Relaxed point defects in CoSSb (Pbca)

Each is one defect in a periodic cell, named by the atoms that it adds and removes. Nearby atoms may have rearranged, and its site needn't be the most stable one. Unless it was free, the lattice is the bulk crystal's, which may come from another functional.

Co in place of one S atom (Co33S31Sb32, charge -2, atomic moments summing to 3.2 μB), loosely relaxed in r2SCAN:
96
Lattice="0 -11.8943 0 0 -5.9472 11.6427 -11.6433 -5.9472 0" pbc="T T T"
S -9.51 -15.982 0.764
S -10.879 -13.02 0.758
S -5.057 -13.019 0.759
S -3.688 -10.05 0.756
S -9.505 -10.042 0.751
S -10.875 -7.087 0.759
S -5.053 -7.068 0.771
S -3.676 -4.1 0.764
Co -11.574 -16.875 1.327
Co -2.998 -7.951 1.338
Co -8.811 -7.937 1.349
Co -8.824 -13.877 1.364
Co -2.994 -13.888 1.353
Co -11.567 -10.916 1.356
Co -5.754 -10.909 1.352
Co -5.75 -4.956 1.362
Sb -6.532 -14.566 2.11
Sb -8.049 -11.596 2.106
Sb -2.217 -11.607 2.093
Sb -0.713 -8.654 2.066
Sb -6.521 -8.623 2.099
Sb -8.048 -5.652 2.096
Sb -2.212 -5.674 2.096
Sb -0.698 -2.684 2.102
Sb -10.962 -17.541 3.715
Sb -3.612 -14.573 3.733
Sb -5.138 -11.597 3.733
Sb -9.435 -8.619 3.724
Sb -3.617 -8.619 3.721
Sb -5.135 -5.653 3.733
Sb -9.471 -14.561 3.776
Sb -10.963 -11.632 3.766
Co -0.156 -7.977 4.424
Co -8.664 -16.854 4.476
Co -5.911 -13.876 4.492
Co -0.084 -13.876 4.479
Co -8.662 -10.889 4.483
Co -2.841 -10.905 4.475
Co -5.918 -7.932 4.48
Co -2.836 -4.966 4.477
S -6.61 -15.978 5.067
S -7.973 -12.987 5.106
S -2.138 -13.011 5.066
S -6.602 -10.029 5.073
S -0.783 -10.015 5.077
S -7.97 -7.058 5.065
S -2.146 -7.073 5.064
S -0.779 -4.083 5.07
Co -10.652 -13.887 6.464
S -10.863 -19.69 6.579
S -9.534 -16.72 6.568
S -3.691 -16.731 6.585
S -5.038 -13.75 6.586
S -3.686 -10.782 6.582
S -9.505 -10.75 6.584
S -5.053 -7.786 6.579
Co -11.615 -15.952 7.126
Co -8.809 -18.824 7.167
Co -5.757 -15.84 7.166
Co -2.989 -12.91 7.168
Co -8.743 -12.767 7.23
Co -11.559 -9.886 7.154
Co -5.722 -9.893 7.172
Co -3 -6.94 7.159
Sb -0.544 -6.332 7.802
Sb -6.523 -18.116 7.921
Sb -2.204 -15.194 7.921
Sb -8.086 -15.115 7.902
Sb -6.461 -12.154 7.948
Sb -0.711 -12.224 7.923
Sb -8.028 -9.203 7.92
Sb -2.208 -9.216 7.911
Sb -10.955 -21.124 9.535
Sb -9.44 -18.123 9.541
Sb -3.58 -18.135 9.521
Sb -5.128 -15.16 9.543
Sb -10.953 -15.137 9.465
Sb -3.599 -12.19 9.547
Sb -5.116 -9.205 9.545
Sb -9.434 -12.164 9.561
Co -5.893 -18.82 10.293
Co -2.838 -15.86 10.293
Co -8.663 -15.843 10.28
Co -5.877 -12.878 10.312
Co -0.078 -12.894 10.294
Co -8.655 -9.888 10.306
Co -2.829 -9.906 10.297
Co -0.077 -6.94 10.306
S -7.97 -19.678 10.89
S -6.597 -16.711 10.88
S -0.777 -16.736 10.87
S -2.141 -13.756 10.883
S -7.958 -13.739 10.882
S -6.59 -10.761 10.892
S -0.761 -10.771 10.873
S -2.134 -7.799 10.882

Sb in place of one Co atom (Co31S32Sb33, charge +2), loosely relaxed in r2SCAN:
96
Lattice="0 -11.8943 0 0 -5.9472 11.6427 -11.6433 -5.9472 0" pbc="T T T"
S -10.825 -7.25 0.633
S -9.276 -15.923 0.671
S -10.852 -12.989 0.737
S -5.082 -13.034 0.731
S -5.058 -7.069 0.748
S -3.708 -4.097 0.727
S -9.483 -10.061 0.752
S -3.695 -10.031 0.755
Co -8.788 -13.871 1.344
Co -3.04 -13.918 1.329
Co -11.562 -10.889 1.341
Co -5.756 -10.917 1.346
Co -8.796 -7.969 1.335
Co -3.024 -7.904 1.341
Co -5.746 -4.972 1.341
Sb -11.579 -16.811 1.465
Sb -6.509 -14.578 2.1
Sb -8.031 -11.602 2.099
Sb -6.505 -8.639 2.092
Sb -8.018 -5.684 2.126
Sb -2.246 -5.593 2.083
Sb -0.719 -2.672 2.097
Sb -2.496 -11.689 2.168
Sb -0.771 -8.304 2.189
Sb -9.408 -14.563 3.737
Sb -3.627 -14.585 3.732
Sb -10.937 -11.569 3.733
Sb -9.416 -8.639 3.719
Sb -3.629 -8.618 3.746
Sb -5.126 -5.656 3.725
Sb -5.177 -11.598 3.758
Sb -10.857 -17.624 4.032
Co -8.609 -16.838 4.528
Co -5.907 -13.886 4.489
Co -0.087 -13.907 4.509
Co -8.646 -10.905 4.481
Co -2.863 -10.901 4.508
Co -5.909 -7.93 4.483
Co -0.059 -7.894 4.513
Co -2.832 -4.956 4.477
S -6.579 -15.979 5.072
S -7.948 -13.008 5.066
S -2.151 -13.024 5.07
S -6.612 -10.019 5.074
S -0.782 -10.023 5.063
S -7.946 -7.065 5.073
S -2.137 -7.056 5.074
S -0.785 -4.094 5.063
S -10.866 -19.717 6.601
S -9.479 -16.718 6.623
S -3.686 -16.728 6.575
S -10.842 -13.763 6.586
S -5.041 -13.757 6.583
S -9.503 -10.784 6.574
S -3.689 -10.778 6.589
S -5.041 -7.804 6.579
Co -8.808 -18.837 7.165
Co -11.553 -15.857 7.165
Co -5.732 -15.854 7.16
Co -8.797 -12.887 7.157
Co -2.994 -12.886 7.162
Co -11.556 -9.915 7.151
Co -5.73 -9.907 7.151
Co -2.991 -6.937 7.159
Sb -6.511 -18.133 7.909
Sb -8.011 -15.151 7.93
Sb -2.22 -15.165 7.898
Sb -6.502 -12.187 7.909
Sb -0.701 -12.188 7.921
Sb -8.017 -9.219 7.88
Sb -2.211 -9.218 7.913
Sb -0.689 -6.248 7.879
Sb -10.913 -21.093 9.505
Sb -9.421 -18.132 9.54
Sb -3.618 -18.144 9.528
Sb -10.936 -15.189 9.527
Sb -5.124 -15.169 9.538
Sb -9.405 -12.197 9.518
Sb -3.604 -12.193 9.54
Sb -5.12 -9.216 9.526
Co -8.604 -9.907 10.243
Co -0.075 -6.971 10.239
Co -5.903 -18.83 10.279
Co -8.642 -15.855 10.29
Co -2.83 -15.863 10.268
Co -5.891 -12.888 10.285
Co -0.079 -12.886 10.292
Co -2.833 -9.914 10.281
S -0.816 -16.773 10.668
S -7.94 -19.682 10.852
S -6.59 -16.724 10.879
S -7.945 -13.756 10.872
S -2.146 -13.758 10.873
S -6.567 -10.785 10.857
S -0.772 -10.773 10.879
S -2.154 -7.818 10.861

Sb in place of one S atom (Co32S31Sb33, charge +1), loosely relaxed in r2SCAN:
96
Lattice="0 -11.8943 0 0 -5.9472 11.6427 -11.6433 -5.9472 0" pbc="T T T"
S -10.865 -13.011 0.743
S -9.504 -10.032 0.743
S -9.498 -15.988 0.755
S -5.055 -13.009 0.753
S -3.69 -10.036 0.753
S -10.868 -7.082 0.754
S -5.044 -7.063 0.76
S -3.676 -4.091 0.753
Co -11.564 -16.871 1.328
Co -8.812 -13.874 1.336
Co -2.999 -13.884 1.338
Co -11.568 -10.911 1.339
Co -5.75 -10.901 1.339
Co -8.812 -7.931 1.337
Co -2.987 -7.94 1.339
Co -5.737 -4.951 1.345
Sb -0.705 -8.654 2.033
Sb -6.517 -14.568 2.092
Sb -8.041 -11.594 2.083
Sb -2.221 -11.611 2.076
Sb -6.519 -8.615 2.089
Sb -8.027 -5.655 2.083
Sb -2.216 -5.659 2.093
Sb -0.703 -2.684 2.091
Sb -10.938 -17.582 3.691
Sb -9.439 -14.573 3.703
Sb -3.613 -14.578 3.722
Sb -10.951 -11.614 3.743
Sb -5.141 -11.6 3.717
Sb -9.425 -8.625 3.717
Sb -3.622 -8.631 3.722
Sb -5.13 -5.653 3.723
Co -0.147 -8.025 4.419
Co -8.657 -16.855 4.465
Co -5.905 -13.876 4.478
Co -0.083 -13.891 4.472
Co -8.65 -10.898 4.477
Co -2.846 -10.923 4.459
Co -5.912 -7.927 4.475
Co -2.832 -4.963 4.483
S -2.136 -13.021 5.049
S -0.828 -10.102 5
S -6.604 -15.979 5.053
S -7.926 -12.988 5.057
S -6.596 -10.024 5.061
S -7.959 -7.057 5.056
S -2.149 -7.089 5.069
S -0.777 -4.094 5.075
S -10.856 -19.682 6.566
S -9.526 -16.69 6.55
S -3.699 -16.701 6.574
Sb -10.764 -13.662 6.589
S -5.027 -13.732 6.566
S -3.696 -10.759 6.557
S -9.469 -10.732 6.59
S -5.055 -7.767 6.575
Co -8.806 -18.803 7.146
Co -11.624 -15.922 7.053
Co -5.738 -15.824 7.15
Co -2.987 -12.862 7.143
Co -8.666 -12.779 7.199
Co -5.713 -9.865 7.161
Co -11.564 -9.848 7.178
Co -3.035 -6.897 7.176
Sb -6.523 -18.095 7.906
Sb -8.015 -15.12 7.911
Sb -2.227 -15.131 7.916
Sb -0.705 -12.209 7.92
Sb -6.436 -12.131 7.939
Sb -8.013 -9.173 7.918
Sb -2.229 -9.205 7.897
Sb -0.8 -6.111 8.014
Sb -9.426 -18.104 9.532
Sb -10.966 -15.134 9.511
Sb -5.127 -15.133 9.545
Sb -3.592 -12.158 9.546
Sb -5.118 -9.181 9.549
Sb -10.936 -21.077 9.551
Sb -3.632 -18.101 9.557
Sb -9.407 -12.146 9.553
Co -5.915 -18.8 10.297
Co -8.665 -15.819 10.27
Co -2.841 -15.824 10.3
Co -5.871 -12.853 10.301
Co -0.07 -12.855 10.294
Co -8.647 -9.867 10.3
Co -2.825 -9.88 10.291
Co -0.088 -6.896 10.32
S -7.965 -19.664 10.883
S -6.606 -16.69 10.875
S -0.776 -16.684 10.894
S -7.953 -13.719 10.876
S -2.135 -13.725 10.882
S -6.585 -10.745 10.882
S -0.772 -10.749 10.881
S -2.145 -7.77 10.883

Sb in place of one S atom (Co32S31Sb33, charge -1), loosely relaxed in r2SCAN:
96
Lattice="0 -11.8943 0 0 -5.9472 11.6427 -11.6433 -5.9472 0" pbc="T T T"
S -10.87 -13 0.738
S -9.503 -10.026 0.747
S -9.504 -15.975 0.753
S -5.054 -13.003 0.753
S -3.689 -10.031 0.754
S -10.868 -7.068 0.754
S -5.054 -7.056 0.757
S -3.678 -4.082 0.757
Co -11.574 -16.85 1.327
Co -8.808 -13.867 1.338
Co -2.99 -13.871 1.343
Co -11.568 -10.887 1.339
Co -5.751 -10.894 1.347
Co -8.81 -7.924 1.344
Co -3.002 -7.93 1.326
Co -5.746 -4.946 1.349
Sb -0.713 -8.625 2.03
Sb -6.519 -14.558 2.093
Sb -8.041 -11.589 2.09
Sb -2.217 -11.593 2.09
Sb -6.52 -8.609 2.095
Sb -2.216 -5.653 2.085
Sb -8.039 -5.642 2.09
Sb -0.696 -2.665 2.094
Sb -10.961 -17.535 3.715
Sb -9.442 -14.556 3.703
Sb -3.603 -14.558 3.722
Sb -10.96 -11.595 3.703
Sb -5.129 -11.587 3.724
Sb -9.427 -8.612 3.721
Sb -3.613 -8.61 3.713
Sb -5.135 -5.641 3.723
Co -0.138 -7.938 4.335
Co -8.664 -16.838 4.468
Co -5.899 -13.867 4.471
Co -0.077 -13.875 4.475
Co -8.653 -10.892 4.473
Co -2.833 -10.895 4.466
Co -5.909 -7.922 4.476
Co -2.835 -4.95 4.468
S -2.144 -7.06 5.044
S -6.606 -15.965 5.056
S -7.932 -12.988 5.058
S -2.131 -13.002 5.059
S -6.596 -10.021 5.063
S -0.778 -10.02 5.051
S -7.965 -7.049 5.06
S -0.773 -4.084 5.064
Sb -10.804 -13.749 6.545
S -10.856 -19.694 6.577
S -9.519 -16.729 6.582
S -3.695 -16.711 6.57
S -5.031 -13.738 6.571
S -9.483 -10.761 6.588
S -3.678 -10.766 6.573
S -5.052 -7.781 6.576
Co -8.805 -18.815 7.164
Co -11.59 -15.963 7.18
Co -5.739 -15.831 7.153
Co -2.989 -12.889 7.157
Co -8.679 -12.811 7.195
Co -11.572 -9.864 7.175
Co -5.716 -9.877 7.168
Co -3.025 -6.916 7.167
Sb -6.521 -18.106 7.911
Sb -8.024 -15.132 7.91
Sb -2.226 -15.149 7.913
Sb -0.707 -12.222 7.929
Sb -6.451 -12.147 7.933
Sb -8.025 -9.195 7.911
Sb -2.201 -9.21 7.9
Sb -0.779 -6.143 7.984
Sb -10.943 -21.095 9.543
Sb -9.437 -18.112 9.536
Sb -3.62 -18.115 9.545
Sb -10.959 -15.151 9.518
Sb -5.128 -15.142 9.542
Sb -9.415 -12.165 9.537
Sb -3.594 -12.167 9.54
Sb -5.115 -9.19 9.543
Co -5.905 -18.807 10.289
Co -8.657 -15.827 10.28
Co -2.843 -15.836 10.293
Co -5.873 -12.858 10.3
Co -0.08 -12.884 10.29
Co -8.652 -9.884 10.29
Co -2.829 -9.885 10.288
Co -0.089 -6.906 10.306
S -7.967 -19.673 10.872
S -6.598 -16.698 10.88
S -0.774 -16.702 10.888
S -7.957 -13.723 10.878
S -2.145 -13.739 10.878
S -0.771 -10.763 10.88
S -6.589 -10.75 10.88
S -2.144 -7.782 10.881

S in place of one Co atom (Co31S33Sb32, charge +1), loosely relaxed in r2SCAN:
96
Lattice="0 -11.8943 0 0 -5.9472 11.6427 -11.6433 -5.9472 0" pbc="T T T"
S -9.34 -15.911 0.663
S -10.85 -13.043 0.732
S -5.049 -13.018 0.729
S -9.472 -10.084 0.744
S -3.66 -10.022 0.725
S -10.813 -7.224 0.694
S -5.042 -7.064 0.739
S -3.68 -4.079 0.732
Co -8.754 -13.875 1.327
Co -2.983 -13.89 1.329
Co -11.553 -10.939 1.344
Co -5.717 -10.908 1.346
Co -8.793 -7.985 1.311
Co -3.003 -7.922 1.328
Co -5.727 -4.96 1.332
S -0.125 -10.817 1.767
Sb -8.059 -5.652 2.043
Sb -6.496 -14.575 2.084
Sb -8.014 -11.608 2.089
Sb -6.501 -8.628 2.081
Sb -2.232 -5.61 2.085
Sb -0.67 -2.677 2.066
Sb -2.445 -11.636 2.177
Sb -0.767 -8.398 2.187
Sb -9.408 -14.558 3.707
Sb -3.618 -14.581 3.722
Sb -10.931 -11.587 3.727
Sb -9.413 -8.639 3.698
Sb -3.627 -8.609 3.743
Sb -5.141 -5.653 3.706
Sb -5.174 -11.6 3.755
Sb -10.921 -17.598 3.971
Co -8.649 -16.841 4.461
Co -5.909 -13.886 4.477
Co -0.087 -13.9 4.479
Co -8.644 -10.903 4.473
Co -2.864 -10.897 4.506
Co -5.908 -7.928 4.472
Co -0.065 -7.914 4.5
Co -2.841 -4.955 4.463
S -6.603 -15.981 5.046
S -7.956 -7.059 5.042
S -0.777 -4.094 5.046
S -7.956 -13.009 5.063
S -2.152 -13.022 5.063
S -6.61 -10.017 5.067
S -0.802 -10.021 5.09
S -2.135 -7.051 5.069
S -10.863 -19.702 6.579
S -9.499 -16.719 6.591
S -3.691 -16.72 6.561
S -10.852 -13.751 6.59
S -5.046 -13.748 6.577
S -9.502 -10.776 6.57
S -3.688 -10.767 6.59
S -5.039 -7.791 6.573
Co -8.802 -18.829 7.146
Co -5.747 -15.847 7.143
Co -11.55 -9.897 7.137
Co -5.73 -9.894 7.143
Co -11.558 -15.851 7.175
Co -8.805 -12.88 7.161
Co -2.991 -12.877 7.155
Co -2.98 -6.925 7.163
Sb -6.511 -18.126 7.905
Sb -8.027 -15.152 7.915
Sb -2.216 -15.155 7.878
Sb -6.511 -12.174 7.907
Sb -0.695 -12.188 7.922
Sb -8.022 -9.211 7.884
Sb -2.207 -9.205 7.921
Sb -0.677 -6.218 7.917
Sb -10.941 -21.135 9.537
Sb -9.417 -18.139 9.531
Sb -3.605 -18.126 9.525
Sb -10.933 -15.171 9.548
Sb -5.128 -15.155 9.521
Sb -9.412 -12.174 9.545
Sb -3.597 -12.178 9.535
Sb -5.109 -9.206 9.522
Co -2.844 -15.844 10.227
Co -5.888 -18.82 10.276
Co -8.641 -15.862 10.28
Co -5.888 -12.877 10.274
Co -0.071 -12.896 10.29
Co -8.584 -9.888 10.251
Co -2.819 -9.898 10.285
Co -0.062 -6.955 10.28
S -0.848 -16.733 10.703
S -7.927 -19.678 10.852
S -6.576 -16.716 10.875
S -7.944 -13.757 10.86
S -2.14 -13.752 10.853
S -6.556 -10.767 10.854
S -0.762 -10.781 10.881
S -2.131 -7.797 10.866

S in place of one Co atom (Co31S33Sb32, charge +3), loosely relaxed in r2SCAN:
96
Lattice="0 -11.8943 0 0 -5.9472 11.6427 -11.6433 -5.9472 0" pbc="T T T"
S -9.346 -15.914 0.669
S -10.848 -13.044 0.728
S -5.055 -13.027 0.733
S -3.664 -10.038 0.734
S -10.805 -7.276 0.661
S -5.035 -7.077 0.749
S -3.686 -4.094 0.732
S -9.474 -10.096 0.752
Co -8.762 -13.879 1.333
Co -2.993 -13.903 1.325
Co -11.553 -10.946 1.346
Co -8.811 -7.987 1.305
Co -2.993 -7.947 1.329
Co -5.728 -4.973 1.332
Co -5.718 -10.918 1.35
S -0.147 -10.827 1.758
Sb -6.497 -14.582 2.088
Sb -8.005 -11.614 2.102
Sb -6.502 -8.638 2.083
Sb -8.059 -5.646 2.052
Sb -2.236 -5.621 2.09
Sb -0.691 -2.697 2.074
Sb -2.465 -11.659 2.191
Sb -0.756 -8.382 2.194
Sb -9.403 -14.556 3.719
Sb -3.624 -14.588 3.728
Sb -10.93 -11.593 3.734
Sb -9.41 -8.644 3.705
Sb -5.14 -5.657 3.716
Sb -5.176 -11.608 3.767
Sb -3.63 -8.618 3.751
Sb -10.918 -17.602 3.988
Co -8.651 -16.841 4.467
Co -5.911 -13.894 4.486
Co -0.097 -13.902 4.48
Co -8.642 -10.909 4.476
Co -2.858 -10.896 4.52
Co -5.913 -7.932 4.476
Co -0.064 -7.924 4.514
Co -2.832 -4.96 4.476
S -7.954 -7.06 5.043
S -0.784 -4.097 5.046
S -6.605 -15.987 5.053
S -7.95 -13.01 5.071
S -2.15 -13.031 5.067
S -6.61 -10.022 5.07
S -0.804 -10.021 5.096
S -2.135 -7.057 5.076
S -10.859 -19.698 6.586
S -9.496 -16.718 6.596
S -3.697 -16.723 6.569
S -10.844 -13.754 6.592
S -5.047 -13.752 6.581
S -9.5 -10.775 6.565
S -3.693 -10.774 6.593
S -5.037 -7.797 6.574
Co -8.808 -18.832 7.143
Co -5.745 -15.85 7.149
Co -11.552 -9.895 7.127
Co -5.727 -9.899 7.143
Co -11.559 -15.845 7.173
Co -8.807 -12.882 7.159
Co -3 -12.874 7.157
Co -2.987 -6.926 7.171
Sb -6.513 -18.131 7.906
Sb -2.221 -15.153 7.876
Sb -8.026 -15.149 7.919
Sb -6.506 -12.177 7.91
Sb -0.702 -12.182 7.923
Sb -8.017 -9.214 7.881
Sb -2.214 -9.213 7.923
Sb -0.676 -6.22 7.896
Sb -10.926 -21.115 9.524
Sb -9.417 -18.14 9.535
Sb -3.617 -18.139 9.532
Sb -10.934 -15.181 9.549
Sb -5.121 -15.169 9.524
Sb -9.398 -12.173 9.537
Sb -3.602 -12.179 9.544
Sb -5.113 -9.209 9.523
Co -2.818 -15.864 10.246
Co -5.899 -18.822 10.281
Co -8.639 -15.852 10.299
Co -5.89 -12.882 10.292
Co -0.073 -12.895 10.293
Co -8.584 -9.894 10.254
Co -2.819 -9.902 10.292
Co -0.059 -6.927 10.325
S -0.847 -16.773 10.656
S -7.93 -19.683 10.857
S -6.579 -16.718 10.885
S -7.933 -13.751 10.869
S -2.135 -13.758 10.853
S -6.559 -10.773 10.857
S -0.763 -10.78 10.887
S -2.139 -7.801 10.874

S in place of one Co atom (Co31S33Sb32, charge +2, atomic moments summing to 1 μB), loosely relaxed in r2SCAN:
96
Lattice="0 -11.8943 0 0 -5.9472 11.6427 -11.6433 -5.9472 0" pbc="T T T"
S -9.347 -15.908 0.668
S -10.845 -13.04 0.727
S -5.052 -13.02 0.73
S -9.47 -10.085 0.746
S -3.663 -10.029 0.729
S -10.809 -7.263 0.666
S -5.038 -7.067 0.741
S -3.683 -4.082 0.73
Co -8.756 -13.873 1.329
Co -2.988 -13.894 1.326
Co -11.554 -10.94 1.342
Co -5.719 -10.909 1.345
Co -8.801 -7.979 1.314
Co -2.996 -7.935 1.328
Co -5.726 -4.962 1.333
S -0.15 -10.819 1.763
Sb -8.058 -5.647 2.042
Sb -6.496 -14.575 2.086
Sb -8.011 -11.607 2.092
Sb -6.5 -8.629 2.081
Sb -2.235 -5.611 2.085
Sb -0.684 -2.684 2.071
Sb -2.463 -11.645 2.188
Sb -0.758 -8.384 2.19
Sb -9.403 -14.553 3.71
Sb -3.623 -14.58 3.725
Sb -10.93 -11.584 3.729
Sb -9.411 -8.637 3.703
Sb -3.627 -8.611 3.747
Sb -5.14 -5.651 3.71
Sb -5.181 -11.6 3.759
Sb -10.922 -17.59 3.982
Co -8.649 -16.837 4.458
Co -5.911 -13.887 4.481
Co -0.091 -13.894 4.474
Co -8.643 -10.903 4.473
Co -2.867 -10.895 4.512
Co -5.908 -7.927 4.472
Co -0.064 -7.916 4.502
Co -2.835 -4.951 4.466
S -6.603 -15.98 5.049
S -7.954 -7.055 5.041
S -0.778 -4.089 5.047
S -7.953 -13.006 5.066
S -2.155 -13.022 5.065
S -6.611 -10.014 5.069
S -0.808 -10.016 5.088
S -2.135 -7.048 5.071
S -10.86 -19.698 6.578
S -9.496 -16.718 6.59
S -3.691 -16.72 6.562
S -10.846 -13.753 6.585
S -5.046 -13.749 6.578
S -9.499 -10.774 6.567
S -3.692 -10.769 6.593
S -5.036 -7.792 6.572
Co -8.802 -18.829 7.143
Co -5.743 -15.849 7.144
Co -11.548 -9.896 7.134
Co -5.729 -9.893 7.143
Co -11.559 -15.847 7.167
Co -8.806 -12.881 7.159
Co -2.994 -12.875 7.158
Co -2.98 -6.924 7.167
Sb -6.51 -18.127 7.903
Sb -8.023 -15.152 7.913
Sb -2.217 -15.152 7.875
Sb -6.507 -12.173 7.905
Sb -0.696 -12.185 7.92
Sb -8.02 -9.211 7.884
Sb -2.211 -9.208 7.919
Sb -0.673 -6.22 7.898
Sb -10.924 -21.118 9.526
Sb -9.413 -18.137 9.529
Sb -3.612 -18.132 9.526
Sb -10.934 -15.178 9.538
Sb -5.124 -15.16 9.52
Sb -9.395 -12.17 9.539
Sb -3.599 -12.178 9.539
Sb -5.111 -9.208 9.522
Co -2.829 -15.854 10.237
Co -5.892 -18.82 10.277
Co -8.64 -15.854 10.283
Co -5.888 -12.879 10.278
Co -0.07 -12.893 10.29
Co -8.584 -9.886 10.255
Co -2.819 -9.899 10.286
Co -0.059 -6.935 10.309
S -0.85 -16.759 10.655
S -7.927 -19.677 10.854
S -6.578 -16.716 10.875
S -7.939 -13.755 10.866
S -2.135 -13.754 10.852
S -6.557 -10.77 10.856
S -0.762 -10.777 10.881
S -2.138 -7.799 10.868

S in place of one Sb atom (Co32S33Sb31, charge +1), loosely relaxed in r2SCAN:
96
Lattice="0 -11.8943 0 0 -5.9472 11.6427 -11.6433 -5.9472 0" pbc="T T T"
S -9.487 -15.992 0.773
S -10.875 -13.029 0.761
S -5.051 -13.027 0.756
S -9.496 -10.055 0.751
S -3.669 -10.057 0.777
S -10.851 -7.085 0.767
S -5.049 -7.078 0.757
S -3.684 -4.099 0.759
Co -8.811 -13.89 1.348
Co -11.565 -10.911 1.349
Co -8.803 -7.957 1.332
Co -2.991 -13.887 1.352
Co -5.736 -10.92 1.351
Co -2.988 -7.947 1.351
Co -5.753 -4.969 1.355
Co -11.518 -16.899 1.472
Sb -6.519 -14.579 2.096
Sb -8.037 -11.611 2.094
Sb -2.21 -11.621 2.125
Sb -6.51 -8.639 2.091
Sb -0.705 -8.627 2.114
Sb -8.058 -5.682 2.081
Sb -2.219 -5.657 2.091
Sb -0.685 -2.669 2.08
S -10.907 -17.541 3.732
Sb -9.458 -14.572 3.71
Sb -3.613 -14.562 3.726
Sb -10.956 -11.594 3.724
Sb -5.122 -11.602 3.731
Sb -9.42 -8.619 3.706
Sb -3.605 -8.618 3.731
Sb -5.144 -5.656 3.723
Co -8.82 -16.911 4.428
Co -0.043 -13.76 4.432
Co -5.918 -13.891 4.482
Co -8.664 -10.912 4.475
Co -2.785 -10.895 4.494
Co -0.099 -7.965 4.49
Co -5.91 -7.94 4.477
Co -2.835 -4.937 4.47
S -6.652 -16.003 5.045
S -0.761 -4.021 5.046
S -7.975 -13.024 5.059
S -2.137 -12.992 5.062
S -6.603 -10.045 5.059
S -0.765 -10.036 5.061
S -7.98 -7.08 5.06
S -2.139 -7.05 5.063
S -10.86 -19.678 6.579
S -9.53 -16.733 6.594
S -3.689 -16.724 6.577
S -10.867 -13.75 6.586
S -5.055 -13.759 6.581
S -9.509 -10.776 6.579
S -3.686 -10.783 6.582
S -5.049 -7.804 6.581
Co -11.57 -15.872 7.114
Co -8.819 -18.833 7.171
Co -5.753 -15.86 7.158
Co -8.815 -12.887 7.163
Co -2.991 -12.887 7.166
Co -11.567 -9.892 7.154
Co -5.742 -9.907 7.159
Co -2.989 -6.936 7.163
Sb -6.518 -18.139 7.92
Sb -8.044 -15.167 7.908
Sb -2.22 -15.169 7.923
Sb -6.517 -12.188 7.915
Sb -0.698 -12.194 7.915
Sb -8.039 -9.221 7.919
Sb -2.223 -9.22 7.911
Sb -0.696 -6.234 7.921
Sb -10.954 -15.166 9.538
Sb -5.122 -15.173 9.545
Sb -9.423 -12.187 9.548
Sb -3.608 -12.19 9.549
Sb -5.127 -9.224 9.545
Sb -10.948 -21.116 9.562
Sb -9.427 -18.14 9.551
Sb -3.6 -18.14 9.552
Co -5.896 -18.835 10.294
Co -8.656 -15.86 10.286
Co -2.822 -15.864 10.315
Co -5.897 -12.89 10.291
Co -0.08 -12.887 10.298
Co -8.654 -9.909 10.299
Co -2.829 -9.908 10.295
Co -0.069 -6.933 10.31
S -7.961 -19.7 10.885
S -6.59 -16.727 10.884
S -7.96 -13.759 10.873
S -2.144 -13.752 10.885
S -6.592 -10.782 10.885
S -0.77 -10.775 10.882
S -2.14 -7.807 10.888
S -0.744 -16.735 10.954
